Relaxed surfaces of CdMgSe2 (Pna21)

Miller indices refer to the conventional cell with roughly a = 7.4 Å, b = 8.6 Å, c = 7.0 Å. A slab's termination, or an adsorbate's site, needn't be the most stable one. Unless it was free, the lattice is the bulk crystal's, which may come from another functional.

A (010) slab (8 Cd, 8 Mg and 16 Se atoms), relaxed in r2SCAN:
32
Lattice="6.956 0 0 0 7.4119 0 0 0 29.4271" pbc="T T F"
Se 0.786 6.886 7.043
Se 4.353 4.158 7.119
Mg 6.706 4.709 7.713
Cd 3.204 6.366 7.739
Cd 0.058 0.633 9.278
Mg 3.546 3.077 9.278
Se 0.946 3.155 9.333
Se 4.333 0.625 9.44
Se 4.34 4.352 11.411
Se 0.951 6.852 11.522
Cd 0.054 4.343 11.553
Mg 3.534 6.802 11.555
Mg 0.063 0.617 13.625
Se 4.442 0.586 13.631
Cd 3.54 3.088 13.603
Se 0.877 3.057 13.712
Se 0.877 6.763 15.715
Mg 0.063 4.323 15.802
Se 4.442 4.292 15.796
Cd 3.54 6.794 15.825
Cd 0.054 0.637 17.874
Se 0.951 3.146 17.905
Mg 3.534 3.096 17.872
Se 4.34 0.646 18.016
Se 4.333 4.331 19.987
Cd 0.058 4.338 20.149
Mg 3.546 6.783 20.149
Se 0.946 6.861 20.094
Mg 6.706 1.004 21.714
Cd 3.204 2.66 21.688
Se 4.353 0.452 22.308
Se 0.786 3.18 22.384

A (110) slab (8 Cd, 8 Mg and 16 Se atoms), relaxed in r2SCAN with the first 12 atoms held:
32
Lattice="6.956 0 0 0 11.3111 0 0 0 24.6434" pbc="T T F"
Se 0.819 5.271 10.393
Cd 3.481 5.251 10.445
Cd 0.003 0.417 11.392
Se 4.297 0.472 11.379
Cd 3.481 9.297 11.842
Se 0.819 9.242 11.855
Se 4.297 4.442 12.841
Cd 0.003 4.463 12.789
Se 0.91 2.021 13.308
Mg 3.486 2.035 13.253
Se 4.388 8.438 14.186
Mg 0.008 8.494 14.179
Se 4.166 11.057 7.12
Se 0.81 8.334 7.601
Cd 6.583 10.595 7.778
Mg 3.161 8.995 8.081
Se 4.251 3.716 8.456
Se 0.893 1.263 9.021
Mg 3.527 1.348 9.012
Mg 6.619 3.471 9.065
Mg 0.019 7.681 9.928
Se 4.376 7.718 9.915
Se 0.893 6.111 14.66
Mg 3.487 6.073 14.701
Se 4.379 1.252 15.541
Cd 3.102 10.29 15.499
Mg 0.046 1.09 15.617
Se 0.679 9.996 16.127
Cd 6.604 4.733 16.54
Cd 3.088 3.156 16.867
Se 4.201 5.453 17.069
Se 0.693 2.632 17.565

A (100) slab (8 Cd, 8 Mg and 16 Se atoms), relaxed in r2SCAN:
32
Lattice="6.956 0 0 0 8.5442 0 0 0 26.8041" pbc="T T F"
Se 0.72 1.117 6.995
Se 0.818 5.287 7.049
Cd 3.099 1.076 7.832
Mg 3.15 5.341 7.805
Mg 0.086 3.208 8.326
Cd 0.122 7.471 8.314
Se 4.422 3.249 8.46
Se 4.354 7.441 8.553
Se 0.884 3.155 10.824
Se 0.977 7.519 10.896
Cd 3.544 3.209 11.005
Mg 3.551 7.474 11.015
Mg 0.096 1.063 12.102
Cd 0.098 5.339 12.115
Se 4.471 1.024 12.176
Se 4.385 5.386 12.253
Se 0.907 1.114 14.551
Se 0.993 5.296 14.628
Cd 3.576 1.067 14.689
Mg 3.574 5.335 14.702
Mg 0.073 3.202 15.79
Cd 0.066 7.481 15.8
Se 4.455 3.247 15.908
Se 4.362 7.427 15.98
Se 0.876 3.169 18.251
Se 0.944 7.521 18.344
Cd 3.6 3.199 18.49
Mg 3.564 7.48 18.478
Mg 6.628 1.069 18.999
Cd 6.577 5.348 18.972
Se 4.296 1.015 19.755
Se 4.198 5.389 19.809

A (210) slab (16 Cd, 16 Mg and 32 Se atoms), relaxed in r2SCAN with the first 24 atoms held:
64
Lattice="6.956 0 0 0 18.6266 0 0 0 27.4045" pbc="T T F"
Mg 3.486 18.393 11.439
Se 0.91 18.363 11.487
Cd 0.003 2.221 11.726
Se 4.297 2.186 11.77
Se 0.819 7.06 12.272
Cd 3.481 7.116 12.276
Cd 0.003 9.57 12.578
Se 4.297 9.627 12.582
Se 0.819 14.501 13.084
Cd 3.481 14.465 13.128
Mg 0.008 16.92 13.415
Se 4.388 16.95 13.367
Mg 3.486 3.2 13.99
Se 0.91 3.255 14.001
Mg 0.008 5.648 14.264
Se 4.388 5.593 14.253
Mg 3.486 10.555 14.839
Se 0.91 10.524 14.887
Cd 0.003 13.009 15.126
Se 4.297 12.974 15.17
Se 0.819 17.848 15.672
Cd 3.481 17.904 15.676
Cd 0.003 1.732 15.978
Se 4.297 1.788 15.982
Se 0.804 0.185 7.052
Se 4.302 2.763 7.32
Mg 3.169 0.575 7.691
Mg 6.669 2.247 7.905
Se 0.831 7.466 7.942
Se 4.216 10.167 8.261
Mg 3.201 7.912 8.556
Se 0.716 14.805 8.696
Cd 6.656 9.603 8.802
Cd 0.109 17.318 9.11
Se 4.325 17.48 9.179
Cd 3.124 15.167 9.389
Se 0.824 3.691 9.68
Cd 3.519 3.655 9.655
Mg 0.036 6.139 9.961
Se 4.391 6.164 9.967
Mg 3.493 11.029 10.54
Se 0.899 11.11 10.604
Mg 0.025 13.553 10.797
Se 4.394 13.433 10.86
Se 0.832 6.661 16.468
Cd 3.514 6.544 16.603
Se 4.375 9.091 16.756
Mg 0.011 9.084 16.863
Se 0.906 14.022 17.407
Mg 3.501 13.979 17.442
Mg 0.023 16.428 17.712
Se 4.383 16.396 17.658
Cd 6.603 4.947 18.024
Se 0.926 2.681 18.307
Mg 3.555 2.813 18.292
Cd 3.157 10.507 18.612
Se 4.196 5.239 18.753
Cd 6.634 12.167 18.828
Se 0.741 9.859 19.179
Cd 3.162 17.909 19.446
Se 4.215 12.667 19.51
Mg 6.643 0.924 19.685
Se 0.732 17.314 19.986
Se 4.29 1.413 20.299

A (120) slab (12 Cd, 12 Mg and 24 Se atoms), relaxed in r2SCAN:
48
Lattice="6.956 0 0 0 17.1099 0 0 0 23.1332" pbc="T T F"
Se 4.234 2.219 7.015
Se 4.333 10.63 7.049
Se 4.331 14.982 6.97
Se 4.22 6.428 7.1
Mg 6.657 10.702 7.836
Mg 6.64 14.977 7.83
Cd 6.598 2.159 7.895
Cd 6.607 6.44 7.898
Cd 3.612 0.014 8.301
Mg 3.581 4.3 8.342
Mg 3.588 8.565 8.333
Cd 3.629 12.825 8.291
Se 0.972 8.616 8.522
Se 0.893 12.843 8.473
Se 0.979 4.299 8.616
Se 0.898 17.076 8.578
Se 4.495 4.27 10.805
Se 4.399 8.618 10.836
Se 4.39 12.857 10.908
Se 4.486 17.069 10.878
Cd 0.103 12.865 11.049
Mg 0.112 0.006 11.053
Mg 0.119 4.279 11.065
Cd 0.109 8.582 11.075
Cd 3.581 2.133 12.084
Cd 3.587 6.416 12.058
Mg 3.597 10.719 12.069
Mg 3.59 14.992 12.08
Se 0.912 2.141 12.226
Se 0.921 6.38 12.298
Se 1.017 10.728 12.328
Se 1.008 15.038 12.255
Se 4.457 10.699 14.517
Se 4.45 6.382 14.612
Se 4.376 15.032 14.555
Se 4.371 2.155 14.66
Cd 0.151 2.173 14.842
Mg 0.11 6.433 14.8
Mg 0.103 10.698 14.791
Cd 0.134 14.984 14.832
Cd 3.129 8.558 15.235
Cd 3.12 12.839 15.238
Mg 3.162 0.021 15.303
Mg 3.179 4.296 15.297
Se 0.742 8.57 16.034
Se 0.855 4.368 16.084
Se 0.756 12.779 16.118
Se 0.853 0.016 16.163

A (320) slab (20 Cd, 20 Mg and 40 Se atoms), relaxed in r2SCAN:
80
Lattice="6.956 0 0 0 29.6105 0 0 0 23.0448" pbc="T T F"
Se 0.812 22.765 7.032
Se 4.385 25.488 7.027
Se 0.903 0.542 7.114
Se 4.382 3.147 7.102
Se 0.806 15.248 7.083
Se 4.285 18.1 7.086
Se 0.901 7.825 7.169
Se 4.281 10.572 7.167
Mg 3.276 1.002 7.719
Mg 6.751 2.69 7.725
Mg 3.262 8.371 7.735
Cd 3.217 15.851 7.706
Cd 6.693 17.493 7.713
Cd 3.236 23.287 7.692
Mg 6.733 24.945 7.681
Cd 6.714 10.042 7.757
Cd 3.598 4.276 9.337
Mg 0.107 6.754 9.338
Se 4.46 6.808 9.342
Mg 3.57 11.73 9.318
Mg 0.087 14.183 9.289
Se 4.447 14.164 9.324
Mg 3.567 19.175 9.286
Cd 0.101 21.639 9.295
Cd 3.599 26.531 9.31
Cd 0.125 29.018 9.346
Se 0.898 4.29 9.362
Se 0.971 11.755 9.36
Se 0.974 19.118 9.385
Se 4.368 21.631 9.401
Se 0.903 26.46 9.383
Se 4.383 29.084 9.42
Se 0.879 15.45 11.424
Se 4.453 17.972 11.421
Se 0.881 7.944 11.52
Cd 3.561 8.028 11.526
Cd 0.083 10.501 11.519
Se 4.359 10.584 11.525
Cd 3.56 15.452 11.467
Mg 0.091 17.918 11.473
Mg 3.57 22.841 11.517
Se 0.977 22.868 11.526
Mg 0.092 25.298 11.528
Se 4.455 25.271 11.519
Se 0.975 0.557 11.624
Mg 3.569 0.61 11.572
Cd 0.082 3.076 11.578
Se 4.357 3.078 11.62
Se 0.905 19.055 13.625
Se 0.89 26.508 13.644
Se 0.969 4.364 13.721
Mg 0.092 6.798 13.727
Se 4.449 6.773 13.685
Se 0.982 11.72 13.702
Mg 3.585 11.775 13.707
Se 4.376 14.238 13.682
Cd 0.12 14.252 13.708
Cd 3.603 19.12 13.699
Cd 0.121 21.607 13.735
Se 4.381 21.679 13.661
Cd 3.579 26.5 13.75
Se 4.452 29.021 13.66
Mg 3.565 4.346 13.755
Mg 0.089 28.964 13.758
Cd 3.215 1.035 15.331
Cd 6.695 2.678 15.339
Cd 3.236 8.486 15.288
Mg 6.74 10.157 15.309
Mg 3.273 15.838 15.32
Mg 6.754 17.526 15.326
Mg 3.255 23.194 15.363
Cd 6.714 24.852 15.353
Se 0.803 7.956 15.877
Se 4.379 10.704 15.876
Se 0.904 15.381 15.943
Se 4.381 17.987 15.931
Se 0.807 0.428 15.958
Se 4.284 3.28 15.962
Se 0.907 22.651 16.018
Se 4.29 25.374 16.012

A (110) slab (16 Cd, 16 Mg and 32 Se atoms), relaxed in r2SCAN:
64
Lattice="6.956 0 0 0 22.6221 0 0 0 26.0528" pbc="T T F"
Se 4.267 0.591 7.043
Se 0.811 20.416 7.574
Cd 6.655 0.094 7.801
Cd 3.215 21.134 8.107
Se 4.237 4.551 8.452
Se 4.289 15.841 8.493
Mg 3.594 2.154 8.958
Se 0.901 13.157 9.028
Se 0.981 1.99 9.148
Cd 6.631 4.246 9.165
Cd 6.714 15.445 9.212
Mg 3.27 13.786 9.471
Se 4.369 8.486 9.725
Mg 0.087 19.748 9.922
Se 4.451 19.776 10.006
Se 0.988 6.121 10.447
Mg 3.613 6.126 10.353
Mg 3.569 17.378 10.381
Mg 6.693 8.323 10.53
Se 0.975 17.397 10.508
Se 4.481 1.254 11.26
Se 4.451 12.517 11.33
Mg 0.101 12.505 11.354
Mg 0.107 1.198 11.457
Cd 3.558 9.983 11.674
Se 0.913 21.397 11.765
Se 0.883 10.105 11.892
Cd 3.587 21.445 11.898
Se 4.374 5.384 12.75
Se 4.39 16.64 12.746
Cd 0.094 5.272 12.825
Cd 0.114 16.559 12.894
Cd 3.592 2.869 13.159
Cd 3.572 14.156 13.227
Se 0.912 2.787 13.307
Se 0.896 14.044 13.303
Se 4.361 9.323 14.161
Cd 0.109 20.605 14.155
Se 4.391 20.652 14.288
Cd 0.08 9.445 14.378
Mg 3.585 18.23 14.596
Se 0.973 6.91 14.722
Mg 3.579 6.923 14.699
Se 1.003 18.173 14.793
Se 4.453 2.03 15.545
Mg 3.215 11.105 15.523
Se 4.466 13.306 15.605
Mg 0.091 2.05 15.672
Mg 0.135 13.301 15.7
Se 0.973 22.274 16.047
Mg 3.565 22.302 16.131
Se 0.891 10.942 16.328
Mg 6.748 5.642 16.582
Cd 3.236 3.982 16.841
Cd 3.153 15.181 16.887
Se 4.459 17.437 16.904
Se 4.379 6.27 17.025
Mg 0.116 17.274 17.095
Se 0.811 3.587 17.56
Se 0.759 14.876 17.601
Cd 6.693 20.916 17.946
Cd 3.177 19.333 18.252
Se 4.289 21.634 18.479
Se 0.788 18.837 19.01

A (210) slab (32 Cd, 32 Mg and 64 Se atoms), relaxed in r2SCAN:
128
Lattice="6.956 0 0 0 37.2533 0 0 0 28.2539" pbc="T T F"
Se 0.863 0.187 7.036
Se 4.358 2.757 7.332
Mg 3.219 0.574 7.716
Mg 6.724 2.235 7.919
Se 0.883 7.451 7.909
Se 0.864 26.077 7.92
Se 4.266 10.161 8.238
Se 4.264 28.789 8.264
Mg 3.24 7.914 8.571
Mg 3.213 26.551 8.565
Se 0.791 14.815 8.726
Se 0.792 33.419 8.66
Cd 6.696 9.572 8.795
Cd 6.699 28.199 8.807
Se 4.271 17.615 9.062
Cd 0.148 35.923 9.063
Se 4.38 36.124 9.223
Cd 3.204 15.309 9.441
Cd 3.173 33.814 9.43
Se 0.788 22.224 9.463
Se 0.877 3.666 9.704
Cd 3.569 3.678 9.652
Cd 6.681 16.96 9.654
Mg 0.081 6.116 9.916
Mg 0.119 24.647 9.9
Se 4.439 6.175 9.991
Se 4.452 24.806 9.958
Cd 3.171 22.544 10.267
Mg 3.546 11.062 10.501
Mg 3.544 29.683 10.526
Se 0.951 11.064 10.606
Se 0.95 29.725 10.591
Mg 0.071 32.164 10.745
Mg 0.064 13.482 10.773
Se 4.427 13.46 10.871
Se 4.446 32.076 10.9
Mg 3.531 18.414 11.362
Se 0.98 36.963 11.442
Se 0.944 18.377 11.514
Mg 3.563 37.059 11.499
Cd 0.073 20.916 11.597
Cd 0.082 2.192 11.774
Se 4.366 2.225 11.78
Se 4.358 20.824 11.82
Se 0.881 7.063 12.206
Se 0.886 25.663 12.202
Cd 3.551 7.105 12.334
Cd 3.557 25.782 12.304
Se 4.353 9.641 12.531
Cd 0.067 9.574 12.632
Cd 0.089 28.185 12.582
Se 4.37 28.289 12.57
Se 0.872 14.508 13.031
Se 0.9 33.129 13.014
Cd 3.543 14.448 13.188
Cd 3.558 33.075 13.212
Se 4.443 16.96 13.319
Mg 0.099 35.547 13.399
Se 4.472 35.573 13.381
Mg 0.072 16.932 13.463
Se 0.976 21.872 13.942
Mg 3.574 3.205 14.025
Se 0.989 3.26 14.021
Mg 3.55 21.806 14.061
Mg 0.072 5.668 14.193
Se 4.467 24.214 14.233
Mg 0.096 24.27 14.229
Se 4.454 5.602 14.311
Mg 3.55 10.543 14.791
Se 0.965 10.514 14.935
Se 0.994 29.155 14.873
Mg 3.577 29.18 14.855
Cd 0.08 31.653 15.042
Cd 0.065 13.026 15.066
Se 4.35 12.967 15.223
Se 4.378 31.599 15.24
Cd 3.545 17.901 15.622
Se 0.875 17.834 15.723
Se 0.892 36.439 15.684
Cd 3.567 36.543 15.672
Cd 0.079 1.692 15.95
Cd 0.073 20.369 15.92
Se 4.359 20.411 16.048
Se 4.364 1.811 16.052
Se 0.88 6.651 16.434
Se 0.888 25.249 16.474
Cd 3.56 25.283 16.479
Cd 3.551 6.559 16.657
Se 4.422 9.098 16.74
Mg 0.085 27.669 16.755
Se 4.458 27.765 16.812
Mg 0.053 9.061 16.892
Se 0.949 14.015 17.383
Se 0.968 32.652 17.354
Mg 3.542 13.993 17.481
Mg 3.549 32.564 17.509
Se 4.429 16.411 17.648
Mg 0.066 35.045 17.728
Se 4.428 35.003 17.663
Mg 0.068 16.413 17.753
Cd 6.649 4.931 17.987
Se 0.974 2.669 18.296
Se 0.961 21.299 18.263
Mg 3.559 21.359 18.338
Mg 3.597 2.828 18.354
Se 4.355 23.808 18.55
Cd 3.203 10.515 18.599
Cd 0.091 23.797 18.602
Se 4.266 5.251 18.791
Cd 6.682 12.166 18.813
Cd 6.651 30.914 18.823
Se 0.902 28.604 19.031
Se 0.793 9.86 19.192
Cd 3.626 28.805 19.191
Cd 3.221 36.529 19.447
Se 4.269 12.66 19.527
Cd 3.218 17.903 19.459
Se 4.27 31.309 19.594
Mg 6.691 0.923 19.689
Mg 6.718 19.56 19.683
Se 0.788 17.314 20.016
Se 0.786 35.938 19.99
Se 4.342 1.397 20.334
Se 4.361 20.023 20.345
Mg 3.246 25.24 20.335
Mg 6.697 26.9 20.538
Se 0.88 24.717 20.922
Se 4.341 27.288 21.218
